Relaxed structures: amorphous Ti61Ge30Ta9 oxide

A learned potential made each cell by melting and quenching, and DFT then relaxed it at 0 K.

A cell of the glass, with its volume free (Ge10O65Ta2Ti20), relaxed in r2SCAN+rVV10:
97
Lattice="10.5086 0 0 0 10.5086 0 0 0 10.5086" pbc="T T T"
Ti 9.929 0.049 0.063
Ti 0.949 7.769 0.119
O 2.522 3.84 0.152
Ge 5.936 10.144 0.175
O 8.405 4.767 0.26
O 0.902 1.03 0.488
O 2.575 8.179 0.599
O 3.623 1.172 0.706
O 0.548 5.931 0.711
O 5.538 8.521 0.894
Ge 5.951 2.617 1.041
O 0.025 3.424 1.104
O 10.444 8.797 1.367
Ti 9.577 4.978 1.498
O 3.935 6.018 1.483
O 9.168 0.73 1.707
Ti 6.95 7.076 1.702
O 6.224 0.485 1.774
Ti 3.273 4.385 1.849
Ti 3.998 7.904 1.81
O 8.776 6.728 2.043
O 7.375 2.72 2.072
O 4.628 3.02 2.186
Ti 0.469 2.006 2.25
O 2.151 2.702 2.451
O 6.621 5.355 2.51
O 7.873 8.921 2.517
O 3.837 9.781 2.529
Ti 3.33 1.172 2.617
Ge 7.753 0.174 2.664
Ti 9.689 8.186 2.918
O 1.516 0.477 3.002
O 5.71 7.516 3.061
O 2.252 5.023 3.243
Ge 7.369 4.02 3.263
O 9.154 4.261 3.32
O 3.158 7.751 3.528
O 0.395 7.045 3.693
O 10.353 2.005 4.071
Ge 2.023 6.535 4.074
O 9.866 9.659 4.061
O 7.544 0.791 4.289
O 4.087 0.943 4.256
Ti 3.865 9.61 4.403
Ti 0.579 0.261 4.673
O 6.844 3.442 4.834
Ge 6.195 7.406 4.763
Ti 9.857 3.69 5.142
O 2.132 9.699 5.108
O 7.927 7.445 5.15
O 5.345 8.845 5.202
O 5.615 5.913 5.448
O 2.499 6.424 5.73
O 0.946 3.999 5.829
O 8.973 5.064 5.813
Ti 7.366 1.633 5.892
O 3.775 3.798 5.9
Ti 5.49 4.251 6.13
O 1.975 1.603 6.221
O 9.038 2.448 6.412
Ge 8.744 6.661 6.578
O 0.194 10.304 6.63
O 10.468 7.126 6.741
O 5.901 2.385 6.803
Ti 2.314 3.299 6.84
O 4.013 10.018 6.886
Ti 2.252 10.454 6.975
O 7.441 0.419 7.211
Ti 2.325 6.753 7.472
O 8.768 8.55 7.539
O 1.832 8.59 7.519
Ge 0.033 8.768 7.55
O 6.274 8.375 7.739
O 5.644 4.584 7.966
O 2.335 4.877 8.043
O 7.895 6.092 8.016
O 3.924 7.266 8.128
Ge 4.637 8.851 8.051
Ge 7.499 9.503 8.203
Ti 9.343 2.751 8.332
O 3.801 2.453 8.553
Ti 5.633 2.786 8.647
O 1.154 2.794 8.713
O 7.688 3.183 8.698
O 9.962 4.47 8.749
O 2.158 0.268 8.797
O 1.205 6.664 9.092
O 9.444 1.14 9.243
Ti 7.117 5.214 9.391
O 0.031 9.062 9.412
O 4.749 9.976 9.386
Ta 1.11 4.731 9.578
Ta 2.489 1.742 9.833
O 7.595 9.757 9.963
O 6.05 1.507 10.119
O 5.771 3.923 10.318
O 6.708 6.593 10.458

A cell of the glass, with its volume free (Ge9O66Ta4Ti19), relaxed in r2SCAN+rVV10:
98
Lattice="10.8522 0 0 0 10.8522 0 0 0 10.8522" pbc="T T T"
O 2.797 3.913 0.015
O 7.498 1.185 0.221
O 2.493 6.67 0.326
O 9.294 4.497 0.372
O 1.358 9.283 0.561
O 9.167 9.057 0.795
O 10.745 6.978 0.881
Ti 7.625 4.831 1.015
O 6.351 8.901 1.067
O 1.084 2.079 1.305
Ti 0.021 8.772 1.542
Ge 7.84 8.222 1.635
Ge 6.733 1.652 1.725
Ti 2.213 3.487 1.657
O 0.785 4.739 1.703
O 7.791 6.493 1.809
O 5.266 0.724 1.866
O 6.856 3.382 1.894
Ti 1.618 6.29 1.922
O 3.798 2.961 2.499
O 2.944 5.284 2.735
O 7.787 0.871 2.918
O 10.571 10.298 2.854
O 0.831 7.749 2.98
O 2.598 10.411 3.003
Ti 4.371 10.775 3.243
O 8.221 8.778 3.286
Ge 4.184 4.247 3.638
Ti 8.835 10.582 3.709
O 5.014 9.133 3.873
Ge 1.145 10.744 3.887
O 5.105 5.788 4.082
O 1.189 1.583 4.25
O 10.202 3.717 4.482
O 4.545 0.975 4.63
O 5.669 3.495 4.566
O 2.77 7.579 4.634
O 9.791 7.091 4.899
O 9.645 0.874 4.971
Ti 0.97 7.61 4.989
Ta 4.601 7.682 4.977
O 3.19 3.747 5.06
O 6.591 7.179 5.243
O 0.841 9.604 5.222
Ge 10.794 2.28 5.325
O 8.014 4.975 5.322
O 1.05 5.682 5.347
Ti 8.208 8.035 5.297
Ti 9.919 5.208 5.449
O 8.143 9.924 5.405
Ta 6.237 5.111 5.698
Ti 5.244 2.103 5.93
O 6.768 1.236 6.297
Ti 2.385 4.743 6.263
O 1.115 3.089 6.442
O 4.076 5.842 6.384
Ti 8.465 0.616 6.639
O 4.629 8.299 6.716
O 9.502 2.26 6.785
O 0.935 7.822 6.821
O 5.779 3.703 6.973
O 1.238 0.616 7.06
O 8.39 7.877 7.083
O 3.885 1.726 7.177
O 9.975 4.925 7.214
Ta 0.766 9.575 7.504
O 9.759 10.342 7.506
O 6.519 5.957 7.603
Ta 2.196 2.064 7.834
O 2.502 4.086 8.04
Ti 4.536 6.807 8.019
Ge 9.543 3.466 8.101
O 8.033 0.704 8.548
Ti 7.636 7.275 8.595
O 7.957 3.634 8.707
O 2.235 9.57 8.66
O 2.917 7.086 8.773
Ti 6.154 4.21 8.887
O 10.809 2.855 9.137
O 4.493 5.198 9.067
O 10.657 8.874 9.108
O 5.767 7.669 9.215
O 5.627 2.56 9.446
Ti 9.29 10.005 9.412
Ge 6.637 1.149 9.539
O 0.742 5.423 9.547
O 8.958 6.548 9.524
O 7.685 9.008 9.51
O 5.514 10.675 9.474
O 2.11 1.4 9.593
Ti 2.598 5.292 9.71
Ti 2.519 8.486 10.159
Ge 5.804 9.132 10.246
O 10.228 0.374 10.419
O 6.656 5.148 10.447
Ti 0.543 1.707 10.485
Ge 10.222 5.824 10.517
O 4.061 8.975 10.744

A cell of the glass, with its volume free (Ge10O65Ta2Ti20), relaxed in r2SCAN+rVV10:
97
Lattice="10.6338 0 0 0 10.6338 0 0 0 10.6338" pbc="T T T"
O 4.706 6.2 0.214
Ti 1.351 8.396 0.18
O 8.105 3.875 0.273
O 7.588 6.595 0.301
Ti 2.595 0.558 0.508
O 0.171 3.658 0.502
O 5.895 8.555 0.545
O 5.37 3.484 0.599
Ge 3.145 5.578 0.617
O 3.193 9.248 0.648
O 9.478 1.177 0.657
O 1.995 6.886 0.9
O 4.645 0.955 1.304
O 9.936 5.966 1.408
Ge 6.851 3.722 1.5
O 0.111 8.911 1.6
Ti 9.238 10.313 1.637
O 1.705 0.743 2.022
O 7.345 10.385 2.07
Ge 0.042 4.373 2.16
O 3.345 4.927 2.226
Ti 6.732 8.624 2.273
O 7.161 2.218 2.366
O 8.55 8.393 2.545
O 6.659 5.05 2.599
Ti 5.812 0.849 2.692
O 9.182 3.696 2.844
O 1.206 3.242 2.916
Ti 10.093 7.424 2.884
O 9.683 0.801 3.16
O 0.797 5.807 3.152
O 5.348 9.574 3.178
Ti 0.78 1.577 3.409
Ge 2.532 5.867 3.452
O 6.279 7.34 3.742
O 3.318 7.434 3.68
O 4.915 1.954 3.817
O 8.888 6.267 3.923
Ti 8.57 2.404 3.983
Ti 7.311 5.644 4.207
O 0.336 8.12 4.289
Ti 4.719 8.285 4.458
O 7.133 0.976 4.552
O 1.674 0.827 4.805
O 7.298 3.573 4.795
O 10.239 2.495 4.936
O 2.701 4.986 4.943
Ti 5.768 2.365 5.359
O 4.073 9.698 5.436
O 9.1 9.676 5.567
Ti 10.602 8.696 5.963
Ta 2.972 0.433 6.055
O 3.982 1.96 6.098
O 4.609 6.954 6.064
O 6.46 8.934 6.09
Ti 7.641 10.579 6.065
O 5.222 4.266 6.158
Ge 3.78 5.374 6.21
O 7.292 6.226 6.205
O 9.624 4.46 6.529
O 1.635 9.28 6.516
O 8.801 1.467 6.639
Ti 10.196 2.773 6.804
O 6.302 1.344 6.852
O 9.957 7.271 6.915
Ti 6.19 7.515 7.095
Ti 8.881 5.867 7.305
O 1.177 2.973 7.677
O 3.12 4.991 7.725
O 2.401 0.583 7.866
O 7.302 3.585 7.883
Ge 5.696 4.163 7.907
O 10.356 9.777 8.009
O 7.746 10.314 8.063
Ti 7.623 1.754 8.227
Ge 1.481 9.789 8.347
O 5.821 5.809 8.433
O 7.675 7.552 8.427
O 4.558 3.077 8.675
O 9.395 2.346 8.825
Ti 2.584 3.46 8.763
O 5.141 8.199 8.807
Ta 8.857 9.028 8.931
O 9.308 5.316 9.014
O 2.054 8.286 9.07
O 4.405 0.193 9.54
O 6.718 1.596 9.805
O 10.171 7.699 9.897
Ti 6.079 6.884 9.979
O 2.312 4.66 10.068
O 1.226 10.396 10.132
O 2.894 2.137 10.219
Ge 4.579 9.243 10.152
Ti 4.989 1.951 10.265
Ge 9.435 2.754 10.542
Ge 9.256 6.256 10.461
O 8.515 9.568 10.603

A cell of the glass, with its volume free (Ge9O66Ta4Ti19), relaxed in r2SCAN+rVV10:
98
Lattice="10.577 0 0 0 10.577 0 0 0 10.577" pbc="T T T"
O 10.022 0.718 0.16
Ti 8.609 1.89 0.189
O 3.235 3.146 0.209
O 1.867 0.863 0.396
Ti 3.281 5.27 0.387
O 7.695 5.453 0.381
Ge 6.905 9.717 0.582
O 7.077 0.891 0.848
O 1.408 4.867 0.891
O 0.989 9.014 1.307
Ti 0.027 3.968 1.36
Ti 2.933 1.931 1.616
Ti 0.456 0.11 1.72
O 8.005 2.888 1.72
O 4.646 1.4 1.788
O 0.504 2.319 2.098
Ti 7.703 4.877 2.053
O 6.923 8.993 2.146
O 3.678 5.535 2.222
O 5.941 4.064 2.309
Ta 6.207 2.177 2.55
O 9.591 4.841 2.729
O 9.51 10.334 2.704
O 2.021 0.575 2.93
O 2.715 3.162 3.022
O 7.012 6.209 3.005
O 9.396 7.661 3.148
Ge 8.333 9.088 3.153
Ti 5.208 5.906 3.267
O 1.507 6.247 3.56
O 7.336 1.155 3.75
O 4.973 7.595 3.822
Ti 1.093 2.141 3.982
Ti 2.608 4.877 3.965
O 1.402 8.836 4.051
O 5.266 2.541 4.213
Ti 0.266 7.453 4.188
O 9.743 2.459 4.253
O 4.441 10.303 4.252
O 1.031 3.882 4.627
O 7.814 3.967 4.591
Ti 9.654 4.333 4.626
O 7.311 9.067 4.626
O 4.361 5.104 4.693
Ta 2.505 10.184 4.793
Ge 5.296 8.889 4.94
O 0.571 0.591 4.951
Ti 8.15 2.013 5.103
O 2.756 1.572 5.204
O 10.35 5.998 5.502
Ge 4.398 2.076 5.625
O 9.73 8.708 5.594
O 3.501 8.668 5.72
O 7.683 6.253 5.813
O 2.41 5.287 6.113
O 8.748 0.703 6.246
Ti 7.915 7.964 6.162
Ti 10.281 10.265 6.363
O 9.302 3.722 6.499
O 6.071 8.455 6.534
O 5.221 0.873 6.618
O 6.953 2.7 6.563
Ti 7.366 4.619 6.643
O 1.709 9.973 6.644
O 4 3.269 6.877
Ge 0.886 5.806 6.892
Ge 3.923 5.133 7.178
O 1.116 7.456 7.345
O 5.721 5.081 7.476
Ta 2.775 8.484 7.538
O 3.794 6.894 7.664
O 8.506 7.918 7.853
Ta 6.477 1.462 7.985
O 0.373 4.85 8.228
O 4.182 9.57 8.189
Ti 9.715 3.509 8.346
O 10.196 10.023 8.314
O 0.134 2.006 8.36
O 8.011 4.732 8.36
O 6.953 10.281 8.394
O 2.61 1.45 8.558
Ti 5.749 8.861 8.585
O 3.142 4.561 8.748
O 8.052 2.142 9.022
Ge 3.562 2.844 8.987
O 5.254 2.281 9.137
O 6.389 7.212 9.132
Ge 9.388 8.662 9.143
Ti 1.122 0.67 9.256
O 1.891 9.303 9.25
Ti 6.557 5.531 9.481
O 10.458 7.469 9.872
O 9.732 3.481 10.406
O 5.022 5.184 10.397
O 5.441 9.333 10.369
O 2.731 6.972 10.489
Ge 1.414 8.086 10.466
O 8.409 9.111 10.497

A cell of the glass, with its volume free (Ge10O65Ta2Ti20), relaxed in r2SCAN+rVV10:
97
Lattice="10.7804 0 0 0 10.7804 0 0 0 10.7804" pbc="T T T"
O 10.435 2.768 0.112
O 6.683 10.477 0.086
O 2.473 0.713 0.593
O 4.261 8.788 0.565
Ti 6.028 8.846 0.734
O 1.252 4.615 0.865
Ge 2.879 7.781 0.871
O 9.069 0.401 0.998
Ti 10.026 9.295 1.001
O 3.851 3.245 1.113
Ti 10.179 4.314 1.186
O 3.167 6.092 1.232
Ge 5.605 3.4 1.274
O 6.983 7.24 1.371
O 9.468 7.658 1.626
Ti 7.243 0.413 1.747
O 6.261 1.884 1.867
O 1.929 8.789 1.913
Ti 1.931 10.698 2.126
O 8.548 5.125 2.298
Ge 10.036 1.233 2.422
O 6.529 9.7 2.359
O 0.009 10.27 2.415
O 9.523 2.958 2.5
O 5.773 4.485 2.611
Ti 2.065 5.067 2.659
O 0.185 5.056 2.833
O 0.989 1.572 2.868
Ti 8.177 6.758 2.913
O 3.234 0.105 3.353
O 8.633 0.726 3.469
O 2.454 3.632 3.547
O 2.254 6.39 3.92
O 4.806 8.529 3.879
Ti 9.596 4.437 4.005
O 6.619 6.408 4.123
O 7.995 8.467 4.159
O 9.361 6.353 4.326
Ti 6.082 4.367 4.399
Ge 3.706 9.716 4.566
Ti 1.456 2.367 4.662
Ge 6.313 8.069 4.663
O 5.504 2.692 4.877
O 7.934 3.99 4.895
O 0.001 3.502 5.025
O 2.299 8.913 5.143
Ge 8.587 0.352 5.194
O 6.917 10.665 5.268
Ge 1.936 7.225 5.393
O 0.73 0.894 5.508
O 4.805 5.121 5.493
Ti 9.405 7.935 5.504
O 9.705 9.857 5.692
O 2.831 2.369 5.885
O 0.302 7.408 5.939
O 4.302 10.694 5.9
O 8.928 1.658 6.303
Ge 4.518 2.252 6.259
O 5.835 8.507 6.341
Ge 5.912 10.412 6.681
Ti 8.564 3.47 6.753
O 9.329 5.267 6.765
O 2.771 6.491 6.775
O 8.299 7.777 6.855
Ti 0.194 0.159 7.107
O 5.638 1.304 7.321
Ta 4.253 5.395 7.294
O 4.507 3.481 7.6
O 7.067 3.64 7.598
O 5.746 6.381 7.706
O 1.36 9.65 7.704
Ti 6.872 7.742 8.034
O 6.795 9.811 8.144
O 0.682 1.504 8.247
O 9.512 10.493 8.331
O 9.613 3.561 8.452
Ta 9.784 5.583 8.543
O 10.536 7.359 8.622
Ti 6.115 2.616 8.973
O 0.868 4.968 8.987
O 8.058 6.426 8.954
Ti 0.992 8.536 9.067
O 7.565 1.554 9.244
O 3.789 5.343 9.213
Ti 0.422 2.931 9.27
Ti 8.067 10.617 9.33
O 4.72 1.613 9.761
O 2.29 3.15 9.757
O 6.507 7.936 9.89
O 2.128 7.356 10.056
Ti 2.327 5.202 10.19
O 8.718 8.928 10.41
O 6.264 3.746 10.461
O 0.507 9.489 10.518
O 9.47 5.523 10.649
Ge 3.333 2.073 10.674
Ti 8.206 7.146 10.729

A cell of the glass, with its volume free (Ge10O70Ta4Ti20), relaxed in r2SCAN+rVV10:
104
Lattice="11.0471 0 0 0 11.0471 0 0 0 11.0471" pbc="T T T"
O 1.182 6.654 0.002
O 8.826 2.336 0.055
O 4.308 0.23 0.209
O 3.832 6.865 0.412
Ti 6.038 10.528 0.488
Ge 2.822 10.445 0.613
O 1.986 0.92 1
O 7.555 9.415 1.101
O 6.801 4.01 1.205
Ti 2.348 7.538 1.323
O 6.813 1.12 1.397
O 0.42 8.417 1.426
O 3.091 9.214 1.843
O 7.129 7.051 1.903
O 9.792 10.967 1.922
O 3.394 2.783 2.056
O 5.62 10.011 2.318
Ti 6.653 5.303 2.462
Ge 10.509 9.472 2.463
Ti 8.209 0.572 2.558
O 2.527 6.765 2.844
Ti 2.144 1.485 2.886
O 4.836 5.225 2.899
Ti 6.943 8.634 2.906
O 9.251 8.495 3.221
O 3.203 0.191 3.362
O 8.62 2.067 3.375
Ge 3.974 3.705 3.478
O 5.16 7.97 3.515
O 0.795 9.885 3.499
Ti 4.274 9.758 3.583
O 0.479 1.546 3.663
O 7.597 4.585 3.729
O 7.744 10.326 3.795
O 2.699 2.556 4.43
O 2.98 4.874 4.439
Ta 3.811 6.695 4.432
O 5.272 3.028 4.454
O 3.043 8.605 4.621
Ti 8.147 3.094 4.829
O 7.433 8.04 4.903
Ti 8.995 9.265 5.022
O 5.143 10.385 5.048
Ti 1.403 9.344 5.119
O 10.748 8.259 5.246
Ti 0.084 1.128 5.344
O 9.896 10.841 5.285
O 5.423 6.162 5.358
O 9.897 2.544 5.691
Ge 2.095 3.671 5.693
O 0.618 4.601 5.673
O 7.107 2.005 5.81
O 1.604 11.004 5.8
Ge 5.453 2.547 6.149
O 8.508 4.528 6.065
O 2.982 6.617 6.179
Ge 6.478 7.279 6.197
O 1.318 2.228 6.69
O 4.331 1.328 6.778
Ta 10.147 4.195 6.793
Ti 5.13 10.28 6.828
O 1.414 8.546 6.892
O 8.99 8.822 6.931
O 3.256 4.053 6.958
O 5.463 8.486 6.995
Ta 10.573 7.862 7.154
O 5.841 3.844 7.258
O 10.182 6.09 7.33
O 6.728 10.863 7.434
O 7.208 6.373 7.498
Ti 2.535 1.019 7.632
Ti 3.115 5.723 7.741
O 3.453 10.266 7.826
O 1.07 10.845 8.386
O 9.301 0.414 8.517
O 9.885 3.413 8.47
Ti 6.404 5.026 8.463
Ti 2.179 9.078 8.548
O 1.508 5.35 8.594
O 4.65 5.623 8.815
O 3.274 7.644 8.787
Ge 7.753 10.688 8.823
O 0.289 8.165 8.919
O 2.856 1.701 9.229
O 7.88 9.051 9.419
Ge 10.772 0.151 9.468
O 7.257 3.793 9.541
Ti 4.749 7.295 10.026
O 6.857 0.545 10.08
O 0.23 1.681 10.138
Ge 10.108 2.977 10.151
O 6.506 6.556 10.171
Ge 1.272 5.068 10.305
O 2.123 9.379 10.471
O 5.503 8.918 10.601
O 10.387 9.927 10.584
O 4.994 2.685 10.669
Ti 10.813 8.136 10.718
O 2.5 3.959 10.844
O 10.786 4.419 10.848
Ti 7.543 7.957 10.844
O 9.266 7.301 10.912
Ti 3.292 2.334 10.963
Ta 6.904 2.631 11.003
